Relaxed structures: Fm-3m BaTe(100) on P21/c La2SiO5(10-1)

6 cells of BaTe(100) on 2 of La2SiO5(10-1), with [011] along [101]; the film is strained by +0.7% and −2.5% in the plane and +0.5% along its normal. The learned potential PET-MAD placed the film on the substrate, for up to three pairs of terminations. DFT then relaxed up to 6 Å on each side of the interface, with the rest of the substrate held and the rest of the film rigid, and the same atoms of each slab alone.

The interface (36 Ba, 48 La, 120 O, 24 Si and 36 Te atoms), relaxed in r2SCAN+rVV10:
264
Lattice="0 9.6815 0 -15.003 0 0 0 0 51.2" pbc="T T F"
O -14.373 5.784 6.628
O -6.872 5.784 6.628
O -11.07 2.327 6.903
O -3.568 2.327 6.903
O -12.238 9.475 7.055
O -4.736 9.475 7.055
O -9.337 4.455 7.18
O -1.836 4.455 7.18
O -8.426 9.468 7.282
O -0.925 9.468 7.282
La -12.299 4.431 7.469
La -4.798 4.431 7.469
La -14.091 8.067 7.549
La -6.589 8.067 7.549
Si -8.015 5.23 7.669
Si -0.514 5.23 7.669
Si -11.896 1.221 7.762
Si -4.394 1.221 7.762
La -8.815 2.09 7.944
La -1.313 2.09 7.944
La -10.267 8.185 7.963
La -2.766 8.185 7.963
O -12.117 6.65 8.249
O -4.616 6.65 8.249
O -13.168 1.996 8.364
O -5.667 1.996 8.364
O -8.43 6.587 8.52
O -0.928 6.587 8.52
O -14.649 4.16 8.574
O -7.147 4.16 8.574
O -10.742 0.769 8.881
O -3.24 0.769 8.881
O -11.782 4.271 9.75
O -4.281 4.271 9.75
O -7.817 0.875 10.05
O -0.315 0.875 10.05
O -14.014 8.155 10.048
O -6.512 8.155 10.048
O -9.388 2.994 10.216
O -1.887 2.994 10.216
O -10.299 7.979 10.305
O -2.798 7.979 10.305
La -13.898 2.954 10.56
La -6.396 2.954 10.56
La -12.196 6.578 10.693
La -4.694 6.578 10.693
Si -10.671 3.73 10.842
Si -3.17 3.73 10.842
Si -14.439 9.488 10.913
Si -6.937 9.488 10.913
La -8.429 6.623 11.052
La -0.928 6.623 11.052
La -10.101 0.577 11.184
La -2.599 0.577 11.184
O -13.163 0.545 11.544
O -5.661 0.545 11.544
O -14.035 5.253 11.459
O -6.533 5.253 11.459
O -11.533 2.673 11.743
O -4.032 2.673 11.743
O -10.259 5.077 11.674
O -2.757 5.077 11.674
O -8.032 8.917 12.003
O -0.531 8.917 12.003
O -14.472 2.815 12.94
O -6.971 2.815 12.94
O -10.972 9.059 13.199
O -3.47 9.059 13.199
O -12.246 6.654 13.268
O -4.744 6.654 13.268
O -9.357 1.493 13.404
O -1.856 1.493 13.404
O -8.45 6.493 13.486
O -0.948 6.493 13.486
La -12.407 1.499 13.774
La -4.905 1.499 13.774
La -14.068 5.102 13.887
La -6.566 5.102 13.887
Si -8.086 2.261 14.02
Si -0.585 2.261 14.02
Si -11.837 8.004 14.107
Si -4.335 8.004 14.107
La -10.317 5.163 14.24
La -2.816 5.163 14.24
La -8.656 8.767 14.353
La -1.155 8.767 14.353
O -12.201 3.772 14.641
O -4.699 3.772 14.641
O -13.108 8.772 14.723
O -5.607 8.772 14.723
O -14.722 1.207 14.928
O -7.221 1.207 14.928
O -8.495 3.611 14.858
O -0.994 3.611 14.858
O -10.722 7.45 15.187
O -3.22 7.45 15.187
O -11.783 1.348 16.124
O -4.281 1.348 16.124
O -7.782 7.592 16.383
O -0.281 7.592 16.383
O -14.009 5.188 16.453
O -6.508 5.188 16.453
O -9.396 0.027 16.588
O -1.895 0.027 16.588
O -10.304 5.026 16.67
O -2.802 5.026 16.67
La -13.848 0.032 16.958
La -6.347 0.032 16.958
La -12.187 3.636 17.071
La -4.686 3.636 17.071
Si -10.668 0.794 17.204
Si -3.166 0.794 17.204
Si -14.418 6.538 17.291
Si -6.917 6.538 17.291
La -8.437 3.696 17.424
La -0.935 3.696 17.424
La -10.098 7.3 17.537
La -2.596 7.3 17.537
O -14.055 2.306 17.825
O -6.553 2.306 17.825
O -13.147 7.306 17.907
O -5.646 7.306 17.907
O -10.259 2.144 18.043
O -2.757 2.144 18.043
O -11.533 9.422 18.112
O -4.032 9.422 18.112
O -8.032 5.984 18.372
O -0.531 5.984 18.372
O -14.472 9.563 19.308
O -6.971 9.563 19.308
O -3.425 6.092 19.538
O -10.932 6.09 19.576
O -12.242 3.713 19.652
O -4.729 3.712 19.665
O -1.818 8.212 19.788
O -9.376 8.251 19.755
O -8.447 3.548 19.888
O -0.951 3.555 19.855
La -12.371 8.241 20.111
La -4.927 8.232 20.135
La -14.068 2.145 20.246
La -6.576 2.158 20.273
Si -8.097 8.989 20.383
Si -0.561 8.996 20.409
Si -11.805 5.057 20.479
Si -4.315 5.08 20.464
La -10.328 2.196 20.619
La -2.798 2.23 20.629
La -1.139 5.848 20.697
La -8.552 5.787 20.777
O -12.203 0.831 21.002
O -5.564 5.901 21.034
O -4.699 0.888 21.065
O -13.063 5.842 21.108
O -7.227 7.901 21.238
O -8.518 0.635 21.256
O -1.004 0.639 21.266
O -14.667 7.952 21.302
O -10.723 4.477 21.585
O -3.211 4.542 21.577
O -4.246 8.112 22.405
O -11.641 8.162 22.371
O -0.231 4.635 22.707
O -14.045 2.135 22.755
O -6.694 2.184 22.792
O -7.324 4.765 22.853
O -1.845 6.8 22.936
O -9.337 6.616 22.956
O -10.429 2.09 23.071
O -2.767 2.141 23.1
La -13.778 6.729 23.292
La -12.202 0.589 23.429
La -4.77 0.784 23.422
La -6.269 6.859 23.382
Si -10.58 7.51 23.454
Si -3.148 7.573 23.498
Si -14.396 3.514 23.562
La -8.435 0.816 23.814
Si -6.829 3.522 23.777
La -0.97 0.724 23.87
La -10.524 4.326 23.938
La -2.556 4.421 23.857
O -6.607 9.066 23.89
O -13.056 4.183 24.163
O -11.596 6.47 24.184
O -10.102 8.794 24.337
O -14.065 8.905 24.296
O -4.005 6.487 24.379
O -2.85 8.939 24.352
O -5.344 3.622 24.464
O -0.467 3.025 24.689
O -8.165 3.161 24.706
Te -11.494 1.195 26.805
Ba -3.948 8.158 26.82
Te -1.461 5.833 26.86
Te -6.54 0.844 27.027
Ba -14.076 3.466 26.951
Ba -4.375 3.459 27.013
Te -6.67 6.023 26.975
Ba -9.226 8.226 27.003
Ba -13.972 8.347 26.977
Te -1.638 1.038 27.148
Te -11.428 5.658 27.249
Ba -8.819 3.391 27.281
Ba -6.517 0.948 30.547
Ba -11.565 1.042 30.516
Te -14.07 3.419 30.544
Te -4.096 3.455 30.505
Ba -1.538 5.839 30.477
Ba -6.564 5.907 30.532
Te -4.021 8.233 30.496
Te -14.039 8.284 30.503
Te -9.097 8.3 30.529
Ba -1.573 1.01 30.553
Ba -11.554 5.825 30.61
Te -8.998 3.399 30.662
Te -11.554 1.007 34.056
Te -6.553 1.007 34.056
Te -1.552 1.007 34.056
Ba -14.055 3.428 34.056
Ba -9.053 3.428 34.056
Ba -4.053 3.428 34.056
Te -11.554 5.848 34.056
Te -6.553 5.848 34.056
Te -1.552 5.848 34.056
Ba -14.055 8.268 34.056
Ba -9.053 8.268 34.056
Ba -4.053 8.268 34.056
Ba -11.554 1.007 37.583
Ba -6.553 1.007 37.583
Ba -1.552 1.007 37.583
Te -14.055 3.428 37.583
Te -9.053 3.428 37.583
Te -4.053 3.428 37.583
Ba -11.554 5.848 37.583
Ba -6.553 5.848 37.583
Ba -1.552 5.848 37.583
Te -14.055 8.268 37.583
Te -9.053 8.268 37.583
Te -4.053 8.268 37.583
Te -11.55 1.014 41.09
Te -6.549 1.014 41.09
Te -1.548 1.014 41.09
Ba -14.049 3.433 41.111
Ba -9.048 3.433 41.111
Ba -4.047 3.433 41.111
Te -11.55 5.855 41.09
Te -6.549 5.855 41.09
Te -1.548 5.855 41.09
Ba -14.049 8.274 41.111
Ba -9.048 8.274 41.111
Ba -4.047 8.274 41.111
Ba -11.548 1.011 44.519
Ba -6.547 1.011 44.519
Ba -1.546 1.011 44.519
Ba -11.548 5.851 44.519
Ba -6.547 5.851 44.519
Ba -1.546 5.851 44.519
Te -14.049 3.433 44.598
Te -9.048 3.433 44.598
Te -4.047 3.433 44.598
Te -14.049 8.274 44.598
Te -9.048 8.274 44.598
Te -4.047 8.274 44.598

The strained slab of Fm-3m BaTe(100) alone (36 Ba and 36 Te atoms), relaxed in r2SCAN+rVV10:
72
Lattice="0 9.6815 0 -15.003 0 0 0 0 30.72" pbc="T T F"
Te -11.548 1 6.581
Te -6.547 1.002 6.58
Te -1.547 1.001 6.581
Te -11.546 5.842 6.583
Te -6.546 5.843 6.581
Te -1.546 5.842 6.58
Ba -14.047 3.419 6.66
Ba -9.047 3.422 6.661
Ba -4.046 3.421 6.66
Ba -14.048 8.261 6.659
Ba -9.046 8.261 6.66
Ba -4.046 8.261 6.659
Ba -11.551 1.001 10.068
Ba -6.548 1.001 10.069
Ba -1.548 0.999 10.068
Te -14.052 3.423 10.09
Te -9.051 3.423 10.09
Te -4.048 3.424 10.09
Ba -11.55 5.843 10.07
Ba -6.549 5.841 10.069
Ba -1.548 5.841 10.067
Te -14.052 8.263 10.09
Te -9.05 8.263 10.09
Te -4.049 8.264 10.09
Te -11.553 0.996 13.598
Te -6.552 0.996 13.598
Te -1.551 0.996 13.598
Ba -14.054 3.417 13.598
Ba -9.053 3.417 13.598
Ba -4.052 3.417 13.598
Te -11.553 5.837 13.598
Te -6.552 5.837 13.598
Te -1.551 5.837 13.598
Ba -14.054 8.258 13.598
Ba -9.053 8.258 13.598
Ba -4.052 8.258 13.598
Ba -11.553 0.996 17.125
Ba -6.552 0.996 17.125
Ba -1.551 0.996 17.125
Te -14.054 3.417 17.125
Te -9.053 3.417 17.125
Te -4.052 3.417 17.125
Ba -11.553 5.837 17.125
Ba -6.552 5.837 17.125
Ba -1.551 5.837 17.125
Te -14.054 8.258 17.125
Te -9.053 8.258 17.125
Te -4.052 8.258 17.125
Te -11.549 1.003 20.632
Te -6.548 1.003 20.632
Te -1.547 1.003 20.632
Te -11.549 5.844 20.632
Te -6.548 5.844 20.632
Te -1.547 5.844 20.632
Ba -14.048 3.422 20.653
Ba -9.047 3.422 20.653
Ba -4.046 3.422 20.653
Ba -14.048 8.263 20.653
Ba -9.047 8.263 20.653
Ba -4.046 8.263 20.653
Ba -11.547 1 24.061
Ba -6.546 1 24.061
Ba -1.545 1 24.061
Te -14.048 3.422 24.14
Te -9.047 3.422 24.14
Te -4.046 3.422 24.14
Ba -11.547 5.84 24.061
Ba -6.546 5.84 24.061
Ba -1.545 5.84 24.061
Te -14.048 8.263 24.14
Te -9.047 8.263 24.14
Te -4.046 8.263 24.14
